Relaxed structures from a DFT study of these cases:
- the reaction [C2H2O2]H* + RuO4 → [C2H2O2]ORuO2(OH)* at a full inhibitor layer of acetic acid (bound by AcOH + OH* → C2H3O2* + H2O; 3.4 per nm²), less one molecule per cell, on amorphous SiO2 with 4.1 OH per nm²
- RuO4 adsorbed on a full inhibitor layer of acetic acid (bound by AcOH + OH* → C2H3O2* + H2O; 3.4 per nm²), less one molecule per cell, on amorphous SiO2 with 4.1 OH per nm²
- the reaction O-H* + RuO4 → O-RuO3(OH)* at a full inhibitor layer of acetic acid (bound by AcOH + OH* → C2H3O2* + H2O; 3.4 per nm²), less one molecule per cell, on amorphous SiO2 with 4.1 OH per nm²
- the reaction O-H* + RuO4 → O-RuO3(OH)* at a full inhibitor layer of acetic acid (bound by AcOH + OH* → C2H3O2* + H2O; 3.4 per nm²) on amorphous SiO2 with 4.1 OH per nm²
- the reaction [C2H2O2]H* + RuO4 → [C2H2O2]ORuO2(OH)* at a full inhibitor layer of acetic acid (bound by AcOH + OH* → C2H3O2* + H2O; 3.4 per nm²) on amorphous SiO2 with 4.1 OH per nm²
- RuO4 adsorbed on a full inhibitor layer of acetic acid (bound by AcOH + OH* → C2H3O2* + H2O; 3.4 per nm²) on amorphous SiO2 with 4.1 OH per nm²

They can include metastable forms and reference structures, such as a clean host or a free molecule. Learned potentials proposed many of the starting structures, and made any amorphous part.

A slab (C10H22O69RuSi29), relaxed in r2SCAN+rVV10 with the first 34 atoms held:
131
Lattice="12.0481 0 0 -0.1842 12.0409 0 0 0 27.5" pbc="T T F"
H 6.495 8.504 6
H 1.397 2.37 6.221
H 5.891 4.253 6.189
H 11.44 11.547 6.235
O 0.269 11.591 6.618
O 0.771 2.226 6.933
O 8.161 3.645 7.092
H 10.633 4.226 7.212
Si 6.606 3.958 7.436
Si 6.571 8.685 7.449
Si 0.771 0.764 7.654
O 7.192 10.182 7.743
H 2.94 4.14 7.884
Si 9.444 3.98 8.027
O 5.941 2.668 8.148
O 7.549 7.546 8.092
O 5.076 8.57 8.086
O 2.237 0.405 8.21
O 6.488 5.182 8.481
O 9.145 0.083 8.704
O 11.695 0.874 8.784
O 9.067 5.368 8.81
O 3.884 10.753 8.875
O 9.703 2.679 8.951
Si 7.654 6.183 8.968
Si 7.948 10.878 9
Si 3.326 0.06 9.347
Si 10.2 1.178 9.301
Si 4.285 9.267 9.312
O 8.806 9.659 9.647
O 2.968 8.441 9.835
O 6.863 11.426 10.101
O 5.329 9.28 10.562
O 2.308 11.819 10.685
Si 3.008 4.295 9.329
O 3.007 5.89 9.474
O 4.473 1.162 9.659
Si 5.356 2.517 9.657
O 4.379 3.747 9.99
O 1.8 3.572 10.133
O 7.3 6.461 10.512
Si 2.843 7.024 10.583
O 6.542 2.631 10.769
O 10.338 1.107 10.907
Si 9.193 9.48 11.218
O 1.405 6.781 11.295
O 10.669 10.016 11.505
O 11.746 3.282 11.566
O 4.129 7.04 11.59
Si 1.32 3.307 11.662
O 9.012 7.964 11.729
Si 7.103 11.49 11.712
O 9.046 3.181 11.767
Si 10.463 2.376 11.92
Si 7.673 7.079 11.945
Si 4.975 8.402 11.928
Si 7.605 2.457 11.972
Si 1.995 0.284 12.135
O 7.928 0.877 12.077
O 8.166 10.36 12.095
O 1.971 1.918 12.214
O 0.299 11.824 12.303
O 6.414 7.944 12.517
O 1.757 4.571 12.608
O 5.867 11.307 12.747
Si 1.21 6.1 12.769
Si 11.413 10.629 12.802
O 4.02 9.252 12.907
O 7.994 5.906 12.996
O 2.749 11.583 13.221
O 10.731 1.843 13.418
O 11.745 6.06 13.38
O 0.22 9.382 13.368
O 7.053 2.846 13.453
O 1.943 7.223 13.701
H 5.391 5.231 13.814
O 10.337 11.271 13.867
Si 3.346 10.278 13.973
Si 1.142 8.488 14.357
Si 5.868 11.387 14.385
Si 10.25 0.725 14.461
Si 8.53 5.715 14.504
O 9.175 4.248 14.656
H 4.076 6.06 14.699
Si 7.35 1.957 14.786
C 5.05 5.587 14.789
O 9.697 6.809 14.847
O 6.175 0.863 14.871
O 8.723 1.098 14.852
Si 11.279 6.507 14.882
O 2.276 9.488 14.903
O 7.143 10.431 14.874
O 4.508 10.787 14.961
O 0.984 0.154 15.253
H 4.982 4.708 15.434
C 6.045 6.543 15.352
O 0.076 7.807 15.389
O 1.574 4.917 15.518
O 7.299 5.988 15.54
H 9.382 3.983 15.579
H 9.417 9.552 15.644
O 5.837 7.676 15.677
O 11.006 0.833 15.925
O 11.473 5.31 16.011
O 7.178 2.901 16.111
C 7.501 10.302 16.147
C 0.208 0.359 16.154
C 0.607 4.676 16.198
H 8.231 8.367 16.168
C 8.623 9.367 16.367
O 6.892 10.926 17.011
C 7.922 3.038 17.224
H 11.692 3.081 17.218
O 9.065 3.431 17.203
H 1.442 3.082 17.326
C 0.542 3.691 17.315
H 8.992 9.426 17.384
C 0.468 0.096 17.598
H 1.537 0.01 17.775
H 11.845 11.191 17.852
H 0.007 0.855 18.226
O 6.852 1.241 18.188
O 9.182 11.68 18.227
H 0.451 4.234 18.258
C 7.178 2.59 18.461
H 6.25 3.162 18.568
Ru 7.641 11.823 18.917
H 7.804 2.716 19.344
O 6.706 10.701 19.742
O 8.331 0.862 20.398
H 8.92 0.379 20.992

A slab (C8H20O68RuSi29), relaxed in r2SCAN+rVV10 with the first 34 atoms held:
126
Lattice="12.0481 0 0 -0.1842 12.0409 0 0 0 25" pbc="T T F"
H 6.495 8.504 6
H 1.397 2.37 6.221
H 5.891 4.253 6.189
H 11.44 11.547 6.236
O 0.269 11.591 6.618
O 0.771 2.226 6.933
O 8.161 3.645 7.092
H 10.633 4.226 7.212
Si 6.606 3.958 7.436
Si 6.571 8.685 7.449
Si 0.771 0.764 7.654
O 7.192 10.182 7.744
H 2.94 4.14 7.884
Si 9.444 3.98 8.027
O 5.941 2.668 8.148
O 7.549 7.546 8.092
O 5.076 8.57 8.086
O 2.237 0.405 8.21
O 6.488 5.182 8.481
O 9.145 0.083 8.704
O 11.695 0.874 8.784
O 9.067 5.368 8.81
O 3.884 10.753 8.875
O 9.703 2.679 8.951
Si 7.654 6.183 8.968
Si 7.948 10.878 9.001
Si 3.326 0.06 9.347
Si 10.2 1.178 9.301
Si 4.285 9.267 9.312
O 8.806 9.659 9.647
O 2.968 8.441 9.835
O 6.863 11.426 10.101
O 5.329 9.28 10.562
O 2.308 11.819 10.685
Si 3 4.297 9.325
O 3.009 5.892 9.459
O 4.472 1.163 9.662
Si 5.35 2.523 9.653
O 4.367 3.747 9.988
O 1.79 3.576 10.128
O 7.322 6.457 10.524
Si 2.848 7.02 10.575
O 6.542 2.666 10.749
O 10.339 1.105 10.907
Si 9.203 9.49 11.22
O 1.413 6.771 11.287
O 10.683 10.028 11.508
O 11.745 3.282 11.57
O 4.14 7.032 11.576
Si 1.317 3.312 11.66
O 9.015 7.978 11.743
Si 7.103 11.492 11.712
O 9.046 3.184 11.762
Si 10.46 2.374 11.924
Si 4.979 8.396 11.917
Si 7.594 2.479 11.956
Si 7.681 7.083 11.963
Si 2.012 0.288 12.136
O 7.889 0.897 12.05
O 8.193 10.388 12.095
O 1.973 1.919 12.209
O 0.333 11.81 12.377
O 6.416 7.955 12.519
O 1.77 4.569 12.604
Si 1.231 6.103 12.768
Si 11.41 10.618 12.826
O 5.88 11.264 12.754
O 4.012 9.236 12.898
O 7.99 5.936 13.049
O 2.778 11.601 13.229
O 10.734 1.83 13.412
O 7.022 2.881 13.428
O 11.765 6.057 13.375
O 0.191 9.356 13.398
O 1.964 7.246 13.676
O 10.37 11.278 13.902
H 5.596 4.906 14.042
Si 3.364 10.276 13.958
H 5.125 6.567 14.359
Si 1.142 8.474 14.369
Si 5.885 11.389 14.393
Si 10.218 0.73 14.471
Si 8.555 5.7 14.541
O 9.173 4.209 14.597
O 8.65 1.063 14.711
Si 7.302 1.945 14.733
O 6.082 0.897 14.797
C 5.201 5.575 14.809
Si 11.318 6.461 14.895
O 9.738 6.767 14.894
O 2.266 9.515 14.89
O 7.151 10.504 14.963
O 4.529 10.745 14.961
H 4.215 5.25 15.133
O 0.123 7.748 15.411
H 9.469 3.877 15.464
O 1.659 5.024 15.466
O 7.43 5.966 15.69
H 9.438 9.563 15.73
O 1.794 0.434 15.796
O 10.955 0.875 15.909
O 11.535 5.211 15.97
C 6.124 5.652 15.981
O 7.173 2.821 16.119
C 0.717 4.657 16.127
C 7.661 10.613 16.227
H 10.491 1.468 16.52
H 8.187 8.573 16.454
C 8.669 9.552 16.503
H 0.463 2.637 16.608
O -0.027 10.392 16.649
O 9.221 2.888 17.028
O 7.312 11.482 16.985
C 0.743 3.557 17.13
O 5.808 5.516 17.127
Ru 1.078 11.574 17.119
C 8.011 2.855 17.174
H 1.752 3.436 17.514
H 9.113 9.703 17.482
O 2.405 10.822 17.822
H 0.023 3.721 17.928
O 0.581 0.552 18.275
C 7.3 2.887 18.473
H 6.629 3.748 18.476
H 6.685 1.989 18.553
H 8.009 2.942 19.293

A slab (C8H20O68RuSi29), relaxed in r2SCAN+rVV10 with the first 34 atoms held:
126
Lattice="12.0481 0 0 -0.1842 12.0409 0 0 0 25" pbc="T T F"
H 6.495 8.504 6
H 1.397 2.37 6.221
H 5.891 4.253 6.189
H 11.44 11.547 6.236
O 0.269 11.591 6.618
O 0.771 2.226 6.933
O 8.161 3.645 7.092
H 10.633 4.226 7.212
Si 6.606 3.958 7.436
Si 6.571 8.685 7.449
Si 0.771 0.764 7.654
O 7.192 10.182 7.744
H 2.94 4.14 7.884
Si 9.444 3.98 8.027
O 5.941 2.668 8.148
O 7.549 7.546 8.092
O 5.076 8.57 8.086
O 2.237 0.405 8.21
O 6.488 5.182 8.481
O 9.145 0.083 8.704
O 11.695 0.874 8.784
O 9.067 5.368 8.81
O 3.884 10.753 8.875
O 9.703 2.679 8.951
Si 7.654 6.183 8.968
Si 7.948 10.878 9.001
Si 3.326 0.06 9.347
Si 10.2 1.178 9.301
Si 4.285 9.267 9.312
O 8.806 9.659 9.647
O 2.968 8.441 9.835
O 6.863 11.426 10.101
O 5.329 9.28 10.562
O 2.308 11.819 10.685
Si 2.998 4.305 9.33
O 3.005 5.901 9.465
O 4.47 1.165 9.663
Si 5.35 2.524 9.657
O 4.366 3.749 9.985
O 1.788 3.611 10.156
O 7.306 6.469 10.519
Si 2.846 7.024 10.586
O 6.537 2.666 10.762
O 10.341 1.104 10.906
Si 9.211 9.481 11.213
O 1.42 6.77 11.319
O 10.7 10.007 11.472
O 11.74 3.285 11.585
O 4.137 7.037 11.586
Si 1.31 3.325 11.682
O 9.003 7.973 11.745
Si 7.118 11.486 11.709
O 9.047 3.178 11.765
Si 10.46 2.366 11.933
Si 4.963 8.412 11.918
Si 7.596 2.474 11.964
Si 7.656 7.093 11.96
Si 2.015 0.299 12.132
O 7.891 0.892 12.052
O 8.22 10.394 12.091
O 1.976 1.928 12.204
O 0.332 11.826 12.346
O 6.402 7.98 12.524
O 1.751 4.567 12.662
Si 1.224 6.108 12.801
Si 11.435 10.608 12.78
O 5.903 11.232 12.752
O 3.962 9.264 12.858
O 7.93 5.933 13.042
O 0.271 9.36 13.299
O 2.77 11.645 13.266
O 10.738 1.805 13.412
O 11.764 6.073 13.419
O 7.05 2.856 13.451
O 1.967 7.227 13.729
O 10.394 11.236 13.87
Si 3.362 10.292 13.96
H 5.47 4.887 14.175
O 3.987 2.651 14.286
Si 1.157 8.504 14.349
H 5.261 6.619 14.36
Si 5.929 11.333 14.391
Si 10.262 0.685 14.471
Si 8.545 5.728 14.519
O 9.227 4.267 14.57
O 8.692 1.024 14.729
Si 7.343 1.901 14.739
O 6.135 0.838 14.814
O 9.681 6.865 14.806
C 5.197 5.668 14.89
Si 11.26 6.568 14.893
O 2.268 9.537 14.893
O 4.574 10.681 14.939
O 7.199 10.45 14.956
O 1.431 2.466 15.288
H 4.185 5.511 15.255
H 9.488 3.91 15.438
O 0.06 7.873 15.375
Ru 3.067 2.287 15.65
O 7.458 5.949 15.712
H 9.507 9.606 15.745
O 11.031 0.764 15.888
O 1.57 5.271 15.863
C 6.154 5.674 16.036
O 3.335 0.697 16.127
O 7.213 2.788 16.119
O 11.403 5.431 16.094
C 7.677 10.567 16.233
H 10.675 1.429 16.49
C 0.58 5.027 16.51
H 8.307 8.56 16.475
C 8.739 9.562 16.517
O 3.508 3.306 16.913
O 9.273 2.93 16.988
O 7.26 11.398 16.998
C 8.069 2.853 17.158
O 5.87 5.502 17.187
H 9.168 9.744 17.498
H 11.929 3.414 17.684
C 0.519 4.291 17.803
H 1.516 4.006 18.122
C 7.379 2.849 18.469
H 6.647 3.659 18.476
H 6.833 1.909 18.565
H 0.043 4.923 18.554
H 8.095 2.962 19.277

A slab (C8H20O68RuSi29), relaxed in r2SCAN+rVV10 with the first 34 atoms held:
126
Lattice="12.0481 0 0 -0.1842 12.0409 0 0 0 25" pbc="T T F"
H 6.495 8.504 6
H 1.397 2.37 6.221
H 5.891 4.253 6.189
H 11.44 11.547 6.236
O 0.269 11.591 6.618
O 0.771 2.226 6.933
O 8.161 3.645 7.092
H 10.633 4.226 7.212
Si 6.606 3.958 7.436
Si 6.571 8.685 7.449
Si 0.771 0.764 7.654
O 7.192 10.182 7.744
H 2.94 4.14 7.884
Si 9.444 3.98 8.027
O 5.941 2.668 8.148
O 7.549 7.546 8.092
O 5.076 8.57 8.086
O 2.237 0.405 8.21
O 6.488 5.182 8.481
O 9.145 0.083 8.704
O 11.695 0.874 8.784
O 9.067 5.368 8.81
O 3.884 10.753 8.875
O 9.703 2.679 8.951
Si 7.654 6.183 8.968
Si 7.948 10.878 9.001
Si 3.326 0.06 9.347
Si 10.2 1.178 9.301
Si 4.285 9.267 9.312
O 8.806 9.659 9.647
O 2.968 8.441 9.835
O 6.863 11.426 10.101
O 5.329 9.28 10.562
O 2.308 11.819 10.685
Si 3 4.3 9.326
O 3.008 5.896 9.457
O 4.472 1.164 9.663
Si 5.351 2.524 9.656
O 4.366 3.747 9.985
O 1.789 3.589 10.139
O 7.317 6.466 10.516
Si 2.85 7.02 10.576
O 6.537 2.67 10.761
O 10.336 1.104 10.908
Si 9.208 9.497 11.216
O 1.414 6.768 11.29
O 10.691 10.033 11.497
O 11.742 3.276 11.574
O 4.141 7.031 11.574
Si 1.314 3.313 11.667
O 9.022 7.985 11.733
Si 7.106 11.496 11.712
O 9.043 3.186 11.771
Si 10.455 2.371 11.926
Si 4.988 8.388 11.919
Si 7.589 2.485 11.97
Si 7.692 7.083 11.95
Si 2.016 0.29 12.136
O 7.885 0.902 12.053
O 8.201 10.396 12.094
O 1.976 1.921 12.21
O 0.336 11.816 12.379
O 6.426 7.944 12.518
O 1.751 4.567 12.626
Si 1.223 6.105 12.771
Si 11.415 10.619 12.817
O 5.886 11.264 12.758
O 4.019 9.234 12.897
O 8.06 5.916 12.992
O 2.782 11.6 13.227
O 10.723 1.831 13.417
O 7.035 2.883 13.45
O 11.759 6.064 13.388
O 0.195 9.358 13.391
O 1.957 7.244 13.683
O 10.37 11.272 13.891
Si 3.369 10.273 13.953
Si 1.14 8.478 14.368
Si 5.884 11.393 14.395
Si 10.219 0.721 14.47
Si 8.543 5.735 14.514
O 8.649 1.043 14.722
O 9.095 4.233 14.7
O 6.086 0.899 14.806
Si 7.311 1.945 14.752
Si 11.309 6.477 14.905
O 9.726 6.787 14.903
O 2.269 9.516 14.888
O 7.155 10.508 14.967
O 4.531 10.743 14.962
O 7.186 6.128 15.385
O 0.116 7.764 15.417
H 9.455 3.989 15.569
O 1.662 5.081 15.591
O 1.802 0.42 15.796
H 9.547 9.796 15.81
O 10.966 0.843 15.904
O 11.508 5.218 15.971
O 7.194 2.774 16.173
C 0.688 4.672 16.174
C 7.637 10.613 16.237
H 8.357 8.614 16.293
H 10.509 1.447 16.512
H 0.487 2.623 16.531
C 8.719 9.622 16.5
C 7.097 5.971 16.722
O -0.012 10.379 16.669
H 4.984 5.786 16.757
H 5.565 7.421 16.978
O 7.219 11.43 17.019
O 9.252 2.724 17.07
C 0.665 3.525 17.123
Ru 1.097 11.563 17.123
C 8.046 2.724 17.217
C 5.759 6.38 17.244
O 8.017 5.541 17.378
H 9.064 9.704 17.526
H 1.636 3.424 17.601
O 2.43 10.81 17.815
H 11.912 3.614 17.852
O 0.609 0.543 18.283
H 5.719 6.255 18.322
C 7.351 2.651 18.528
H 6.497 3.325 18.541
H 6.974 1.63 18.634
H 8.041 2.878 19.334

A slab (C8H20O64Si29), relaxed in r2SCAN+rVV10 with the first 34 atoms held:
121
Lattice="12.0481 0 0 -0.1842 12.0409 0 0 0 27.5" pbc="T T F"
H 6.495 8.504 6
H 1.397 2.37 6.221
H 5.891 4.253 6.189
H 11.44 11.547 6.235
O 0.269 11.591 6.618
O 0.771 2.226 6.933
O 8.161 3.645 7.092
H 10.633 4.226 7.212
Si 6.606 3.958 7.436
Si 6.571 8.685 7.449
Si 0.771 0.764 7.654
O 7.192 10.182 7.743
H 2.94 4.14 7.884
Si 9.444 3.98 8.027
O 5.941 2.668 8.148
O 7.549 7.546 8.092
O 5.076 8.57 8.086
O 2.237 0.405 8.21
O 6.488 5.182 8.481
O 9.145 0.083 8.704
O 11.695 0.874 8.784
O 9.067 5.368 8.81
O 3.884 10.753 8.875
O 9.703 2.679 8.951
Si 7.654 6.183 8.968
Si 7.948 10.878 9
Si 3.326 0.06 9.347
Si 10.2 1.178 9.301
Si 4.285 9.267 9.312
O 8.806 9.659 9.647
O 2.968 8.441 9.835
O 6.863 11.426 10.101
O 5.329 9.28 10.562
O 2.308 11.819 10.685
Si 2.999 4.301 9.327
O 3.004 5.896 9.463
O 4.472 1.164 9.664
Si 5.351 2.524 9.657
O 4.366 3.748 9.985
O 1.788 3.588 10.138
O 7.313 6.467 10.515
Si 2.847 7.023 10.58
O 6.536 2.669 10.763
O 10.334 1.101 10.907
Si 9.208 9.494 11.215
O 1.412 6.773 11.297
O 10.694 10.023 11.485
O 11.739 3.275 11.57
O 4.136 7.036 11.58
Si 1.31 3.315 11.665
O 9.018 7.983 11.734
Si 7.108 11.495 11.711
O 9.044 3.184 11.771
Si 10.454 2.367 11.927
Si 4.982 8.394 11.922
Si 7.59 2.484 11.972
Si 7.686 7.085 11.951
Si 2.012 0.292 12.134
O 7.886 0.901 12.054
O 8.204 10.396 12.093
O 1.972 1.923 12.21
O 0.33 11.818 12.363
O 6.421 7.948 12.52
O 1.743 4.568 12.626
Si 1.219 6.107 12.776
Si 11.417 10.615 12.803
O 5.887 11.26 12.755
O 4.008 9.249 12.889
O 8.052 5.917 12.994
O 2.763 11.614 13.25
O 10.727 1.825 13.415
O 11.754 6.072 13.396
O 0.21 9.358 13.371
O 7.043 2.879 13.454
O 1.956 7.237 13.695
O 10.368 11.261 13.874
Si 3.361 10.279 13.959
Si 1.145 8.484 14.363
Si 5.889 11.387 14.391
Si 10.233 0.709 14.471
Si 8.54 5.738 14.513
O 8.662 1.035 14.726
O 9.101 4.239 14.699
O 6.097 0.892 14.805
Si 7.325 1.937 14.753
Si 11.302 6.496 14.908
O 9.717 6.799 14.901
O 2.268 9.516 14.891
O 7.158 10.499 14.962
O 4.534 10.742 14.958
O 7.183 6.125 15.388
O 0.103 7.793 15.414
H 9.461 3.993 15.567
O 1.647 5.064 15.595
H 9.551 9.798 15.797
O 10.999 0.81 15.89
O 11.498 5.245 15.984
O 7.206 2.767 16.174
C 0.668 4.678 16.185
C 7.638 10.602 16.233
H 8.373 8.609 16.286
H 10.55 1.404 16.51
C 8.728 9.619 16.492
H 0.449 2.628 16.57
C 7.093 5.964 16.724
H 4.98 5.772 16.758
H 5.555 7.409 16.974
O 7.21 11.409 17.019
O 9.266 2.721 17.067
C 0.631 3.54 17.146
C 8.06 2.718 17.216
C 5.753 6.37 17.244
O 8.012 5.536 17.382
H 9.074 9.703 17.517
H 1.599 3.441 17.63
H 11.874 3.648 17.869
H 5.713 6.247 18.322
C 7.366 2.64 18.527
H 6.508 3.309 18.541
H 6.996 1.616 18.634
H 8.056 2.872 19.333

A slab (C8H20O64Si29), relaxed in r2SCAN+rVV10 with the first 34 atoms held:
121
Lattice="12.0481 0 0 -0.1842 12.0409 0 0 0 27.5" pbc="T T F"
H 6.495 8.504 6
H 1.397 2.37 6.221
H 5.891 4.253 6.189
H 11.44 11.547 6.235
O 0.269 11.591 6.618
O 0.771 2.226 6.933
O 8.161 3.645 7.092
H 10.633 4.226 7.212
Si 6.606 3.958 7.436
Si 6.571 8.685 7.449
Si 0.771 0.764 7.654
O 7.192 10.182 7.743
H 2.94 4.14 7.884
Si 9.444 3.98 8.027
O 5.941 2.668 8.148
O 7.549 7.546 8.092
O 5.076 8.57 8.086
O 2.237 0.405 8.21
O 6.488 5.182 8.481
O 9.145 0.083 8.704
O 11.695 0.874 8.784
O 9.067 5.368 8.81
O 3.884 10.753 8.875
O 9.703 2.679 8.951
Si 7.654 6.183 8.968
Si 7.948 10.878 9
Si 3.326 0.06 9.347
Si 10.2 1.178 9.301
Si 4.285 9.267 9.312
O 8.806 9.659 9.647
O 2.968 8.441 9.835
O 6.863 11.426 10.101
O 5.329 9.28 10.562
O 2.308 11.819 10.685
Si 3.001 4.298 9.327
O 3.004 5.893 9.467
O 4.471 1.164 9.661
Si 5.351 2.523 9.655
O 4.369 3.748 9.988
O 1.79 3.574 10.126
O 7.317 6.459 10.523
Si 2.844 7.023 10.58
O 6.539 2.661 10.757
O 10.339 1.102 10.906
Si 9.201 9.485 11.218
O 1.409 6.778 11.295
O 10.686 10.014 11.492
O 11.741 3.28 11.567
O 4.134 7.039 11.583
Si 1.313 3.313 11.657
O 9.009 7.973 11.743
Si 7.105 11.49 11.712
O 9.047 3.181 11.756
Si 10.46 2.368 11.925
Si 4.972 8.405 11.92
Si 7.599 2.473 11.96
Si 7.672 7.084 11.963
Si 2.005 0.291 12.133
O 7.896 0.893 12.051
O 8.193 10.383 12.093
O 1.969 1.921 12.206
O 0.322 11.815 12.35
O 6.409 7.959 12.521
O 1.762 4.57 12.602
Si 1.226 6.103 12.774
Si 11.416 10.611 12.804
O 5.881 11.268 12.753
O 4 9.255 12.89
O 7.978 5.935 13.047
O 2.751 11.616 13.253
O 10.737 1.819 13.41
O 7.04 2.868 13.439
O 11.76 6.067 13.38
O 0.218 9.357 13.363
O 1.966 7.237 13.688
O 10.374 11.259 13.881
H 5.623 4.836 14.045
Si 3.354 10.284 13.965
H 5.126 6.498 14.316
Si 1.149 8.481 14.358
Si 5.89 11.383 14.393
Si 10.242 0.709 14.472
Si 8.556 5.697 14.534
O 9.203 4.219 14.573
O 8.672 1.043 14.723
Si 7.329 1.929 14.743
O 6.103 0.889 14.808
C 5.212 5.518 14.792
Si 11.307 6.485 14.895
O 9.724 6.782 14.887
O 2.266 9.514 14.893
O 7.152 10.485 14.95
O 4.529 10.751 14.957
H 4.227 5.188 15.116
H 9.494 3.87 15.435
O 1.636 5.011 15.449
O 0.103 7.786 15.399
O 7.432 5.938 15.69
H 9.443 9.559 15.699
O 11.011 0.826 15.888
O 11.527 5.25 15.987
C 6.121 5.633 15.971
O 7.208 2.814 16.126
C 0.699 4.671 16.13
C 7.655 10.582 16.219
H 8.215 8.55 16.436
H 10.578 1.428 16.508
C 8.683 9.536 16.482
H 0.489 2.647 16.641
O 9.272 2.906 16.997
O 7.282 11.428 16.99
C 0.73 3.586 17.149
O 5.791 5.529 17.117
C 8.065 2.886 17.163
H 9.132 9.691 17.46
H 1.737 3.502 17.552
H -0.007 3.748 17.933
H 6.722 3.856 18.449
C 7.376 2.981 18.472
H 6.743 2.1 18.599
H 8.101 3.055 19.278

A slab (C8H20O68RuSi29), relaxed in r2SCAN+rVV10 with the first 34 atoms held:
126
Lattice="12.0481 0 0 -0.1842 12.0409 0 0 0 25" pbc="T T F"
H 6.495 8.504 6
H 1.397 2.37 6.221
H 5.891 4.253 6.189
H 11.44 11.547 6.236
O 0.269 11.591 6.618
O 0.771 2.226 6.933
O 8.161 3.645 7.092
H 10.633 4.226 7.212
Si 6.606 3.958 7.436
Si 6.571 8.685 7.449
Si 0.771 0.764 7.654
O 7.192 10.182 7.744
H 2.94 4.14 7.884
Si 9.444 3.98 8.027
O 5.941 2.668 8.148
O 7.549 7.546 8.092
O 5.076 8.57 8.086
O 2.237 0.405 8.21
O 6.488 5.182 8.481
O 9.145 0.083 8.704
O 11.695 0.874 8.784
O 9.067 5.368 8.81
O 3.884 10.753 8.875
O 9.703 2.679 8.951
Si 7.654 6.183 8.968
Si 7.948 10.878 9.001
Si 3.326 0.06 9.347
Si 10.2 1.178 9.301
Si 4.285 9.267 9.312
O 8.806 9.659 9.647
O 2.968 8.441 9.835
O 6.863 11.426 10.101
O 5.329 9.28 10.562
O 2.308 11.819 10.685
Si 3.006 4.3 9.326
O 3.002 5.894 9.475
O 4.469 1.165 9.661
Si 5.352 2.521 9.657
O 4.375 3.752 9.986
O 1.798 3.573 10.124
O 7.314 6.457 10.523
Si 2.842 7.026 10.586
O 6.531 2.644 10.772
O 10.341 1.107 10.903
Si 9.201 9.478 11.216
O 1.409 6.787 11.307
O 11.738 3.301 11.54
O 10.685 10.011 11.489
O 4.132 7.043 11.59
O 9.039 3.191 11.733
Si 1.31 3.32 11.651
O 9.009 7.967 11.741
Si 7.111 11.488 11.712
Si 10.458 2.391 11.899
Si 4.973 8.407 11.922
Si 7.604 2.466 11.965
Si 7.671 7.079 11.964
Si 2.001 0.294 12.131
O 7.912 0.885 12.066
O 8.191 10.374 12.093
O 1.955 1.924 12.203
O 0.32 11.814 12.36
O 6.409 7.957 12.523
O 1.76 4.573 12.601
O 5.884 11.267 12.75
Si 1.224 6.105 12.783
Si 11.409 10.609 12.803
O 4.004 9.261 12.893
O 7.975 5.929 13.048
O 2.75 11.624 13.252
O 10.73 1.853 13.383
O 11.76 6.065 13.392
O 0.212 9.357 13.363
O 7.08 2.858 13.456
O 1.962 7.235 13.706
O 10.343 11.271 13.855
Si 3.357 10.294 13.964
H 5.606 4.792 14.089
H 5.149 6.468 14.322
Si 1.145 8.489 14.364
Si 5.901 11.376 14.389
Si 10.294 0.739 14.455
Si 8.558 5.702 14.536
O 9.211 4.228 14.595
O 6.157 0.874 14.814
O 8.739 1.06 14.797
Si 7.375 1.924 14.763
C 5.214 5.5 14.822
Si 11.299 6.496 14.901
O 9.718 6.8 14.873
O 2.267 9.524 14.892
O 7.147 10.454 14.947
O 4.53 10.767 14.956
H 4.226 5.194 15.157
O 0.105 7.79 15.406
H 9.486 3.884 15.467
O 1.602 4.944 15.486
O 7.434 5.951 15.692
H 9.369 9.399 15.732
O 11.207 0.951 15.762
O 11.509 5.301 16.032
C 6.136 5.614 15.991
O 7.207 2.814 16.137
C 0.68 4.741 16.239
C 7.64 10.532 16.22
O 11.699 10.571 16.187
H 8.073 8.471 16.454
C 8.598 9.428 16.502
O 1.576 0.628 16.708
O 9.244 2.987 17.041
O 7.315 11.406 16.982
O 5.827 5.484 17.14
Ru -0.058 11.938 17.131
C 8.04 2.879 17.191
H 10.419 1.465 17.536
H 1.635 3.323 17.497
H 11.885 3.283 17.539
C 0.724 3.912 17.474
H 9.038 9.558 17.487
O 10.91 0.889 18.155
H 0.7 4.582 18.337
C 7.336 2.828 18.494
H 6.591 3.626 18.514
H 6.804 1.876 18.561
O 0.263 11.261 18.642
H 8.042 2.932 19.312
